Relaxed structures: P63/mmc Zn(0001) on Fd-3m Ge(111)

7 cells of Zn(0001) on 3 of Ge(111), with [5-4-10] along [1-21]; the film is strained by −0.3% and −0.3% in the plane and +1.2% along its normal. The learned potential PET-MAD placed the film on the substrate, for up to three pairs of terminations. DFT then relaxed up to 6 Å on each side of the interface, with the rest of the substrate held and the rest of the film rigid, and the same atoms of each slab alone.

The interface (Ge42H3Zn35), relaxed in r2SCAN+rVV10:
80
Lattice="0 6.9296 0 -6.0012 -3.4648 0 0 0 48" pbc="T T F"
H -5.991 1.156 6.983
H -1.99 1.156 6.983
H -3.99 4.621 6.983
Ge -5.992 1.157 8.525
Ge -1.992 1.157 8.525
Ge -3.992 4.622 8.525
Ge -5.993 -1.153 9.304
Ge -3.993 2.312 9.304
Ge -1.992 5.776 9.304
Ge -5.994 -1.154 11.749
Ge -3.993 2.311 11.749
Ge -1.993 5.775 11.749
Ge -3.994 0.001 12.571
Ge -5.994 3.465 12.571
Ge -1.993 3.465 12.571
Ge -4.001 0 15.02
Ge 0 0 15.02
Ge -2 3.465 15.02
Ge -4.001 -2.31 15.837
Ge -2 1.155 15.837
Ge 0 4.62 15.837
Ge -4.001 -2.31 18.287
Ge -2 1.155 18.287
Ge 0 4.62 18.287
Ge -2 -1.155 19.104
Ge -4.001 2.31 19.104
Ge 0 2.31 19.104
Ge -2 -1.155 21.554
Ge -4.001 2.31 21.554
Ge 0 2.31 21.554
Ge -4.001 0 22.37
Ge 0 0 22.37
Ge -2 3.465 22.37
Ge -4.008 0.007 24.822
Ge -1.99 3.46 24.826
Ge 0 6.918 24.831
Ge -2.002 1.145 25.635
Ge -3.991 4.624 25.609
Ge -0.004 4.614 25.68
Ge -2.001 1.144 28.097
Ge -3.986 4.62 28.062
Ge -5.999 1.14 28.163
Ge -3.98 2.32 28.941
Ge -5.996 -1.198 28.958
Ge -2.007 -1.148 29.018
Zn -5.792 -1.965 31.368
Zn -3.204 -1.455 31.41
Zn -4.066 2.985 31.368
Zn -0.631 5.954 31.501
Zn -4.926 0.501 31.655
Zn -2.37 1.012 31.662
Zn -1.499 3.476 31.695
Zn -4.352 -2.458 33.824
Zn -3.491 0.005 33.945
Zn -0.904 0.511 33.901
Zn -5.191 2.004 33.917
Zn -2.652 2.505 33.949
Zn -0.061 2.967 33.932
Zn -1.776 4.991 33.901
Zn -5.775 -1.967 36.249
Zn -3.203 -1.472 36.249
Zn -4.917 0.508 36.249
Zn -2.345 1.003 36.249
Zn -4.06 2.983 36.249
Zn -1.488 3.478 36.249
Zn -0.631 5.953 36.249
Zn -4.342 -2.454 38.554
Zn -3.484 0.021 38.554
Zn -0.912 0.516 38.554
Zn -5.199 2.001 38.554
Zn -2.627 2.496 38.554
Zn -0.055 2.991 38.554
Zn -1.77 4.971 38.554
Zn -5.771 -1.958 40.946
Zn -3.2 -1.463 40.946
Zn -4.914 0.517 40.946
Zn -2.342 1.012 40.946
Zn -4.057 2.992 40.946
Zn -1.485 3.487 40.946
Zn -0.628 5.962 40.946

The strained slab of P63/mmc Zn(0001) alone (Zn35), relaxed in r2SCAN+rVV10:
35
Lattice="0 6.9296 0 -6.0012 -3.4648 0 0 0 22.4" pbc="T T F"
Zn -5.772 -1.97 6.521
Zn -3.198 -1.477 6.517
Zn -4.915 0.503 6.518
Zn -2.342 1 6.519
Zn -4.056 2.977 6.518
Zn -1.485 3.474 6.517
Zn -0.628 5.948 6.511
Zn -4.338 -2.465 8.895
Zn -3.481 0.01 8.895
Zn -0.908 0.504 8.897
Zn -5.194 1.99 8.899
Zn -2.622 2.484 8.898
Zn -0.051 2.98 8.9
Zn -1.765 4.96 8.898
Zn -5.763 -1.972 11.191
Zn -3.191 -1.477 11.191
Zn -4.905 0.503 11.191
Zn -2.333 0.998 11.191
Zn -4.048 2.978 11.191
Zn -1.476 3.473 11.191
Zn -0.619 5.948 11.191
Zn -4.33 -2.458 13.496
Zn -3.472 0.017 13.496
Zn -0.9 0.512 13.496
Zn -5.187 1.996 13.496
Zn -2.615 2.492 13.496
Zn -0.043 2.986 13.496
Zn -1.758 4.966 13.496
Zn -5.76 -1.962 15.889
Zn -3.188 -1.467 15.889
Zn -4.902 0.513 15.889
Zn -2.33 1.008 15.889
Zn -4.045 2.988 15.889
Zn -1.473 3.483 15.889
Zn -0.616 5.957 15.889
